Relaxed structures: P63/mmc Sc2O2S(0001) on Pmc21 ScAlN2(100) [wurtzite (11-20)]

8 cells of Sc2O2S(0001) on 3 of ScAlN2(100), with [1-100] along [010]; the film is strained by +4.9% and −3.2% in the plane and −0.4% along its normal. The learned potential PET-MAD placed the film on the substrate, for up to three pairs of terminations. DFT then relaxed up to 6 Å on each side of the interface, with the rest of the substrate held and the rest of the film rigid, and the same atoms of each slab alone.

The interface (36 Al, 72 N, 48 O, 24 S and 84 Sc atoms), relaxed in r2SCAN+rVV10:
264
Lattice="0 5.9155 0 -14.8017 0 0 0 0 50.4" pbc="T T F"
Sc -12.368 1.011 6.645
Sc -7.434 1.011 6.645
Sc -2.5 1.011 6.645
Sc -9.901 4.91 6.646
Sc -4.967 4.91 6.646
Sc -0.033 4.91 6.646
N -10.26 0.983 6.78
N -5.326 0.983 6.78
N -0.392 0.983 6.78
N -12.723 4.938 6.78
N -7.79 4.938 6.78
N -2.856 4.938 6.78
Al -14.75 1.985 8.325
Al -9.816 1.985 8.325
Al -4.882 1.985 8.325
N -12.85 2.125 8.282
N -7.916 2.125 8.282
N -2.982 2.125 8.282
N -10.38 3.794 8.283
N -5.446 3.794 8.283
N -0.512 3.794 8.283
Al -12.28 3.933 8.324
Al -7.347 3.933 8.324
Al -2.413 3.933 8.324
Sc -12.347 1.039 9.985
Sc -7.414 1.039 9.985
Sc -2.48 1.039 9.985
N -10.181 1.086 10.011
N -5.247 1.086 10.011
N -0.313 1.086 10.011
N -12.648 4.832 10.011
N -7.714 4.832 10.011
N -2.78 4.832 10.011
Sc -9.878 4.878 9.987
Sc -4.944 4.878 9.987
Sc -0.01 4.878 9.987
Al -14.71 2.013 11.649
Al -9.776 2.013 11.649
Al -4.842 2.013 11.649
N -12.831 2.132 11.649
N -7.897 2.132 11.649
N -2.964 2.132 11.649
N -10.364 3.784 11.649
N -5.431 3.784 11.649
N -0.497 3.784 11.649
Al -12.243 3.903 11.649
Al -7.309 3.903 11.649
Al -2.375 3.903 11.649
Sc -12.338 1.038 13.31
Sc -7.404 1.038 13.31
Sc -2.47 1.038 13.31
N -10.176 1.085 13.31
N -5.242 1.085 13.31
N -0.308 1.085 13.31
N -12.643 4.83 13.31
N -7.709 4.83 13.31
N -2.775 4.83 13.31
Sc -9.871 4.878 13.31
Sc -4.937 4.878 13.31
Sc -0.003 4.878 13.31
Al -14.71 2.013 14.971
Al -9.776 2.013 14.971
Al -4.842 2.013 14.971
N -12.831 2.132 14.971
N -7.897 2.132 14.971
N -2.964 2.132 14.971
N -10.364 3.784 14.971
N -5.431 3.784 14.971
N -0.497 3.784 14.971
Al -12.243 3.903 14.971
Al -7.309 3.903 14.971
Al -2.375 3.903 14.971
Sc -12.338 1.038 16.631
Sc -7.404 1.038 16.631
Sc -2.47 1.038 16.631
N -10.176 1.085 16.631
N -5.242 1.085 16.631
N -0.308 1.085 16.631
N -12.643 4.83 16.631
N -7.709 4.83 16.631
N -2.775 4.83 16.631
Sc -9.871 4.878 16.631
Sc -4.937 4.878 16.631
Sc -0.003 4.878 16.631
Al -14.71 2.013 18.292
Al -9.776 2.013 18.292
Al -4.842 2.013 18.292
N -12.831 2.132 18.292
N -7.897 2.132 18.292
N -2.964 2.132 18.292
N -10.364 3.784 18.292
N -5.431 3.784 18.292
N -0.497 3.784 18.292
Al -12.243 3.903 18.292
Al -7.309 3.903 18.292
Al -2.375 3.903 18.292
Sc -12.338 1.038 19.953
Sc -7.404 1.038 19.953
Sc -2.47 1.038 19.953
N -10.176 1.085 19.953
N -5.242 1.085 19.953
N -0.308 1.085 19.953
N -12.643 4.83 19.953
N -7.709 4.83 19.953
N -2.775 4.83 19.953
Sc -9.871 4.878 19.953
Sc -4.937 4.878 19.953
Sc -0.003 4.878 19.953
Al -12.244 3.861 21.537
Al -14.735 2.02 21.579
Al -9.754 2.008 21.571
Al -4.854 2.002 21.647
N -12.868 2.123 21.576
N -2.951 2.143 21.648
N -10.383 3.75 21.565
N -0.497 3.787 21.588
Al -7.306 3.905 21.624
Al -2.373 3.944 21.624
N -7.865 2.099 21.669
N -5.398 3.825 21.705
N -10.29 1.062 23.131
Sc -12.368 0.984 23.178
N -0.264 1.083 23.236
N -12.593 4.796 23.17
N -7.979 4.832 23.152
Sc -14.771 4.898 23.209
Sc -10.057 4.881 23.24
N -5.255 0.997 23.303
N -2.58 4.986 23.297
Sc -7.458 0.954 23.357
Sc -2.512 1.203 23.42
Sc -4.842 4.775 23.501
Al -14.468 1.949 24.739
Al -7.783 3.782 24.696
Al -10.099 1.959 24.755
Al -5.014 2.148 24.821
N -3.219 2.622 24.845
N -0.169 3.682 24.814
Al -12.281 3.865 24.793
Al -2.031 3.979 24.812
N -5.974 3.721 24.862
N -12.591 1.994 24.953
N -10.409 3.797 24.994
N -8.23 1.937 25.053
O -12.792 4.79 26.247
O -8.151 4.622 26.328
O -10.368 1.324 26.438
O -5.799 1.522 26.372
O -14.651 1.485 26.467
O -1.661 4.571 26.574
Sc -8.315 0.731 26.786
Sc -12.401 0.81 26.813
Sc -14.437 3.675 26.936
O -4.569 4.501 26.904
O -2.967 1.299 27.017
Sc -6.319 3.553 26.996
Sc -10.02 3.603 27.064
Sc -3.079 3.292 27.366
Sc -1.302 0.485 27.496
Sc -4.653 0.427 27.576
S -12.245 2.548 28.718
S -8.361 2.477 28.709
S -10.331 5.421 28.838
S -14.119 5.46 28.916
S -1.111 2.554 29.046
S -6.662 5.461 28.967
S -4.812 2.502 29.146
S -2.929 5.396 29.257
Sc -8.503 0.525 30.691
Sc -12.194 0.556 30.673
Sc -14.051 3.508 30.736
Sc -10.37 3.53 30.709
Sc -4.811 0.53 30.828
Sc -1.09 0.532 30.811
Sc -6.645 3.505 30.762
Sc -2.946 3.475 30.838
O -14.008 1.489 31.247
O -10.352 1.507 31.183
O -8.524 4.425 31.232
O -12.191 4.453 31.223
O -6.701 1.485 31.275
O -2.939 1.474 31.335
O -4.837 4.435 31.329
O -1.054 4.431 31.324
O -12.202 0.605 32.889
O -8.501 0.605 32.889
O -4.801 0.605 32.889
O -1.1 0.605 32.889
O -14.052 3.563 32.889
O -10.351 3.563 32.889
O -6.651 3.563 32.889
O -2.95 3.563 32.889
Sc -14.051 1.547 33.406
Sc -10.351 1.547 33.406
Sc -6.651 1.547 33.406
Sc -2.95 1.547 33.406
Sc -12.201 4.504 33.406
Sc -8.501 4.504 33.406
Sc -4.8 4.504 33.406
Sc -1.1 4.504 33.406
S -12.203 2.546 35.199
S -8.502 2.546 35.199
S -4.802 2.546 35.199
S -1.101 2.546 35.199
S -14.053 5.504 35.199
S -10.352 5.504 35.199
S -6.652 5.504 35.199
S -2.951 5.504 35.199
Sc -14.052 1.546 36.992
Sc -10.351 1.546 36.992
Sc -6.651 1.546 36.992
Sc -2.95 1.546 36.992
Sc -12.201 4.503 36.992
Sc -8.501 4.503 36.992
Sc -4.801 4.503 36.992
Sc -1.1 4.503 36.992
O -12.202 0.604 37.508
O -8.501 0.604 37.508
O -4.801 0.604 37.508
O -1.1 0.604 37.508
O -14.052 3.562 37.508
O -10.351 3.562 37.508
O -6.651 3.562 37.508
O -2.951 3.562 37.508
O -14.052 1.483 39.124
O -10.352 1.483 39.124
O -6.652 1.483 39.124
O -2.951 1.483 39.124
O -12.202 4.441 39.124
O -8.502 4.441 39.124
O -4.801 4.441 39.124
O -1.101 4.441 39.124
Sc -12.202 0.543 39.632
Sc -8.501 0.543 39.632
Sc -4.801 0.543 39.632
Sc -1.101 0.543 39.632
Sc -14.052 3.501 39.632
Sc -10.352 3.501 39.632
Sc -6.651 3.501 39.632
Sc -2.951 3.501 39.632
S -12.204 2.5 41.42
S -8.504 2.5 41.42
S -4.803 2.5 41.42
S -1.103 2.5 41.42
S -14.054 5.458 41.42
S -10.354 5.458 41.42
S -6.654 5.458 41.42
S -2.953 5.458 41.42
Sc -12.205 0.54 43.201
Sc -8.505 0.54 43.201
Sc -4.804 0.54 43.201
Sc -1.104 0.54 43.201
Sc -14.055 3.498 43.201
Sc -10.355 3.498 43.201
Sc -6.654 3.498 43.201
Sc -2.954 3.498 43.201
O -14.054 1.51 43.764
O -10.353 1.51 43.764
O -6.653 1.51 43.764
O -2.953 1.51 43.764
O -12.204 4.468 43.764
O -8.503 4.468 43.764
O -4.803 4.468 43.764
O -1.102 4.468 43.764

The strained slab of P63/mmc Sc2O2S(0001) alone (48 O, 24 S and 48 Sc atoms), relaxed in r2SCAN+rVV10:
120
Lattice="0 5.9155 0 -14.8017 0 0 0 0 30.24" pbc="T T F"
O -14.055 1.503 6.555
O -10.354 1.503 6.555
O -6.654 1.503 6.555
O -2.954 1.503 6.555
O -12.204 4.461 6.555
O -8.504 4.461 6.555
O -4.804 4.461 6.555
O -1.103 4.461 6.555
Sc -12.206 0.532 7.118
Sc -8.505 0.532 7.118
Sc -4.805 0.532 7.118
Sc -1.104 0.532 7.118
Sc -14.056 3.489 7.118
Sc -10.355 3.489 7.118
Sc -6.655 3.489 7.118
Sc -2.955 3.489 7.118
S -12.205 2.493 8.9
S -8.505 2.493 8.9
S -4.804 2.493 8.9
S -1.104 2.493 8.9
S -14.055 5.451 8.9
S -10.355 5.451 8.9
S -6.654 5.451 8.9
S -2.954 5.451 8.9
Sc -12.203 0.536 10.687
Sc -8.503 0.536 10.687
Sc -4.803 0.536 10.687
Sc -1.102 0.536 10.687
Sc -14.054 3.494 10.687
Sc -10.353 3.494 10.687
Sc -6.653 3.494 10.687
Sc -2.952 3.494 10.687
O -14.054 1.476 11.196
O -10.353 1.476 11.196
O -6.653 1.476 11.196
O -2.952 1.476 11.196
O -12.204 4.434 11.196
O -8.503 4.434 11.196
O -4.803 4.434 11.196
O -1.102 4.434 11.196
O -12.204 0.598 12.81
O -8.503 0.598 12.81
O -4.803 0.598 12.81
O -1.103 0.598 12.81
O -14.054 3.556 12.81
O -10.354 3.556 12.81
O -6.653 3.556 12.81
O -2.953 3.556 12.81
Sc -14.053 1.539 13.326
Sc -10.353 1.539 13.326
Sc -6.653 1.539 13.326
Sc -2.952 1.539 13.326
Sc -12.203 4.497 13.326
Sc -8.503 4.497 13.326
Sc -4.803 4.497 13.326
Sc -1.102 4.497 13.326
S -12.205 2.539 15.119
S -8.504 2.539 15.119
S -4.804 2.539 15.119
S -1.103 2.539 15.119
S -14.055 5.497 15.119
S -10.354 5.497 15.119
S -6.654 5.497 15.119
S -2.954 5.497 15.119
Sc -14.054 1.538 16.912
Sc -10.353 1.538 16.912
Sc -6.653 1.538 16.912
Sc -2.953 1.538 16.912
Sc -12.204 4.496 16.912
Sc -8.503 4.496 16.912
Sc -4.803 4.496 16.912
Sc -1.102 4.496 16.912
O -12.204 0.597 17.429
O -8.503 0.597 17.429
O -4.803 0.597 17.429
O -1.103 0.597 17.429
O -14.054 3.555 17.429
O -10.354 3.555 17.429
O -6.653 3.555 17.429
O -2.953 3.555 17.429
O -14.055 1.476 19.044
O -10.354 1.476 19.044
O -6.654 1.476 19.044
O -2.953 1.476 19.044
O -12.204 4.434 19.044
O -8.504 4.434 19.044
O -4.803 4.434 19.044
O -1.103 4.434 19.044
Sc -12.204 0.536 19.552
Sc -8.504 0.536 19.552
Sc -4.803 0.536 19.552
Sc -1.103 0.536 19.552
Sc -14.054 3.493 19.552
Sc -10.354 3.493 19.552
Sc -6.653 3.493 19.552
Sc -2.953 3.493 19.552
S -12.206 2.493 21.34
S -8.506 2.493 21.34
S -4.806 2.493 21.34
S -1.105 2.493 21.34
S -14.057 5.451 21.34
S -10.356 5.451 21.34
S -6.656 5.451 21.34
S -2.955 5.451 21.34
Sc -12.207 0.533 23.122
Sc -8.507 0.533 23.122
Sc -4.806 0.533 23.122
Sc -1.106 0.533 23.122
Sc -14.057 3.491 23.122
Sc -10.357 3.491 23.122
Sc -6.657 3.491 23.122
Sc -2.956 3.491 23.122
O -14.056 1.502 23.685
O -10.356 1.502 23.685
O -6.655 1.502 23.685
O -2.955 1.502 23.685
O -12.206 4.46 23.685
O -8.505 4.46 23.685
O -4.805 4.46 23.685
O -1.105 4.46 23.685

The interface (36 Al, 72 N, 48 O, 24 S and 84 Sc atoms), relaxed in r2SCAN+rVV10:
264
Lattice="0 5.9155 0 -14.8017 0 0 0 0 51.2" pbc="T T F"
N -12.884 2.082 6.878
N -7.95 2.082 6.878
N -3.016 2.082 6.878
N -10.417 3.836 6.878
N -5.483 3.836 6.878
N -0.549 3.836 6.878
Al -14.636 2.229 7.186
Al -9.702 2.229 7.186
Al -4.768 2.229 7.186
Al -12.168 3.689 7.187
Al -7.235 3.689 7.187
Al -2.301 3.689 7.187
Sc -12.347 1.004 8.495
Sc -7.413 1.004 8.495
Sc -2.479 1.004 8.495
Sc -9.879 4.914 8.496
Sc -4.945 4.914 8.496
Sc -0.011 4.914 8.496
N -10.203 1.103 8.582
N -5.269 1.103 8.582
N -0.335 1.103 8.582
N -12.669 4.816 8.581
N -7.736 4.816 8.581
N -2.802 4.816 8.581
Al -14.714 2.025 10.236
Al -9.78 2.025 10.236
Al -4.846 2.025 10.236
N -12.831 2.114 10.184
N -7.897 2.114 10.184
N -2.963 2.114 10.184
N -10.364 3.802 10.184
N -5.431 3.802 10.184
N -0.497 3.802 10.184
Al -12.247 3.891 10.235
Al -7.314 3.891 10.235
Al -2.38 3.891 10.235
Sc -12.338 1.038 11.863
Sc -7.404 1.038 11.863
Sc -2.47 1.038 11.863
N -10.176 1.085 11.863
N -5.242 1.085 11.863
N -0.308 1.085 11.863
N -12.643 4.83 11.863
N -7.709 4.83 11.863
N -2.775 4.83 11.863
Sc -9.871 4.878 11.863
Sc -4.937 4.878 11.863
Sc -0.003 4.878 11.863
Al -14.71 2.013 13.524
Al -9.776 2.013 13.524
Al -4.842 2.013 13.524
N -12.831 2.132 13.524
N -7.897 2.132 13.524
N -2.964 2.132 13.524
N -10.364 3.784 13.524
N -5.431 3.784 13.524
N -0.497 3.784 13.524
Al -12.243 3.903 13.524
Al -7.309 3.903 13.524
Al -2.375 3.903 13.524
Sc -12.338 1.038 15.185
Sc -7.404 1.038 15.185
Sc -2.47 1.038 15.185
N -10.176 1.085 15.185
N -5.242 1.085 15.185
N -0.308 1.085 15.185
N -12.643 4.83 15.185
N -7.709 4.83 15.185
N -2.775 4.83 15.185
Sc -9.871 4.878 15.185
Sc -4.937 4.878 15.185
Sc -0.003 4.878 15.185
Al -14.71 2.013 16.846
Al -9.776 2.013 16.846
Al -4.842 2.013 16.846
N -12.831 2.132 16.846
N -7.897 2.132 16.846
N -2.964 2.132 16.846
N -10.364 3.784 16.846
N -5.431 3.784 16.846
N -0.497 3.784 16.846
Al -12.243 3.903 16.846
Al -7.309 3.903 16.846
Al -2.375 3.903 16.846
Sc -12.338 1.038 18.507
Sc -7.404 1.038 18.507
Sc -2.47 1.038 18.507
N -10.176 1.085 18.507
N -5.242 1.085 18.507
N -0.308 1.085 18.507
N -12.643 4.83 18.507
N -7.709 4.83 18.507
N -2.775 4.83 18.507
Sc -9.871 4.878 18.507
Sc -4.937 4.878 18.507
Sc -0.003 4.878 18.507
Al -14.71 2.013 20.168
Al -9.776 2.013 20.168
Al -4.842 2.013 20.168
N -12.831 2.132 20.168
N -7.897 2.132 20.168
N -2.964 2.132 20.168
N -10.364 3.784 20.168
N -5.431 3.784 20.168
N -0.497 3.784 20.168
Al -12.243 3.903 20.168
Al -7.309 3.903 20.168
Al -2.375 3.903 20.168
Sc -7.377 1.002 21.77
N -10.231 1.097 21.806
N -5.26 1.056 21.794
Sc -2.416 1.071 21.836
N -12.665 4.849 21.76
N -7.784 4.846 21.775
Sc -9.929 4.906 21.805
Sc -4.862 4.884 21.793
Sc -12.451 1.071 21.917
N -0.255 1.107 21.861
N -2.719 4.854 21.857
Sc -0.051 4.854 21.891
Al -9.682 2.013 23.375
Al -4.927 2.029 23.437
N -7.82 2.148 23.397
N -3.058 2.148 23.449
N -5.474 3.792 23.378
Al -7.323 3.925 23.37
Al -12.224 4.02 23.438
N -10.331 3.751 23.486
Al -14.763 2.028 23.626
N -12.862 2.263 23.635
Al -2.426 3.907 23.579
N -0.541 3.832 23.666
N -12.528 5.297 24.766
Sc -2.758 0.945 25.047
N -0.706 0.931 24.993
N -9.82 1.008 25.031
Sc -7.485 1.141 25.111
N -7.58 4.821 25.124
Sc -9.756 4.896 25.089
Sc -5.258 4.922 25.067
N -5.292 1.097 25.158
Sc -11.952 1.243 25.164
N -3.142 4.71 25.198
Sc -14.629 5.057 25.203
O -3.043 1.826 26.927
O -7.743 2.055 26.914
Sc -3.082 3.961 27.096
O -9.573 4.805 27.136
O -5.338 4.754 27.078
O -1.026 4.768 27.061
O -11.336 1.88 27.209
Sc -7.41 4.044 27.27
O -14.316 1.849 27.382
Sc -5.011 0.905 27.493
Sc -9.425 1.019 27.529
O -12.867 4.771 27.481
Sc -1.276 0.883 27.65
Sc -11.143 3.82 28.007
Sc -14.48 3.727 28.136
Sc -12.82 0.785 28.176
S -3.35 5.703 29.229
S -7.305 5.761 29.311
S -5.357 2.715 29.376
S -9.194 2.8 29.493
S -1.613 2.781 29.537
S -14.63 5.776 29.723
S -10.937 5.791 29.655
S -12.752 2.801 29.797
Sc -5.409 0.863 31.232
Sc -7.212 3.805 31.206
Sc -3.554 3.774 31.213
Sc -9.054 0.842 31.301
Sc -1.697 0.838 31.329
Sc -12.77 0.825 31.436
Sc -14.66 3.787 31.41
Sc -10.892 3.788 31.391
O -5.373 4.75 31.733
O -7.222 1.786 31.785
O -3.549 1.76 31.781
O -9.04 4.736 31.824
O -1.726 4.731 31.832
O -14.65 1.777 31.894
O -10.9 1.77 31.889
O -12.774 4.736 31.899
O -12.78 0.899 33.456
O -9.079 0.899 33.456
O -5.379 0.899 33.456
O -1.678 0.899 33.456
O -14.63 3.857 33.456
O -10.929 3.857 33.456
O -7.229 3.857 33.456
O -3.529 3.857 33.456
Sc -14.629 1.841 33.972
Sc -10.929 1.841 33.972
Sc -7.229 1.841 33.972
Sc -3.528 1.841 33.972
Sc -12.779 4.799 33.972
Sc -9.079 4.799 33.972
Sc -5.378 4.799 33.972
Sc -1.678 4.799 33.972
S -12.78 2.84 35.766
S -9.08 2.84 35.766
S -5.38 2.84 35.766
S -1.679 2.84 35.766
S -14.631 5.798 35.766
S -10.93 5.798 35.766
S -7.23 5.798 35.766
S -3.53 5.798 35.766
Sc -14.63 1.84 37.559
Sc -10.929 1.84 37.559
Sc -7.229 1.84 37.559
Sc -3.528 1.84 37.559
Sc -12.78 4.798 37.559
Sc -9.079 4.798 37.559
Sc -5.379 4.798 37.559
Sc -1.678 4.798 37.559
O -12.78 0.898 38.075
O -9.079 0.898 38.075
O -5.379 0.898 38.075
O -1.679 0.898 38.075
O -14.63 3.856 38.075
O -10.93 3.856 38.075
O -7.229 3.856 38.075
O -3.529 3.856 38.075
O -14.63 1.778 39.69
O -10.93 1.778 39.69
O -7.23 1.778 39.69
O -3.529 1.778 39.69
O -12.78 4.735 39.69
O -9.08 4.735 39.69
O -5.379 4.735 39.69
O -1.679 4.735 39.69
Sc -12.78 0.837 40.198
Sc -9.079 0.837 40.198
Sc -5.379 0.837 40.198
Sc -1.679 0.837 40.198
Sc -14.63 3.795 40.198
Sc -10.93 3.795 40.198
Sc -7.229 3.795 40.198
Sc -3.529 3.795 40.198
S -12.782 2.795 41.987
S -9.082 2.795 41.987
S -5.381 2.795 41.987
S -1.681 2.795 41.987
S -14.632 5.752 41.987
S -10.932 5.752 41.987
S -7.232 5.752 41.987
S -3.531 5.752 41.987
Sc -12.783 0.834 43.768
Sc -9.083 0.834 43.768
Sc -5.382 0.834 43.768
Sc -1.682 0.834 43.768
Sc -14.633 3.792 43.768
Sc -10.933 3.792 43.768
Sc -7.232 3.792 43.768
Sc -3.532 3.792 43.768
O -14.632 1.804 44.331
O -10.931 1.804 44.331
O -7.231 1.804 44.331
O -3.531 1.804 44.331
O -12.782 4.762 44.331
O -9.081 4.762 44.331
O -5.381 4.762 44.331
O -1.68 4.762 44.331
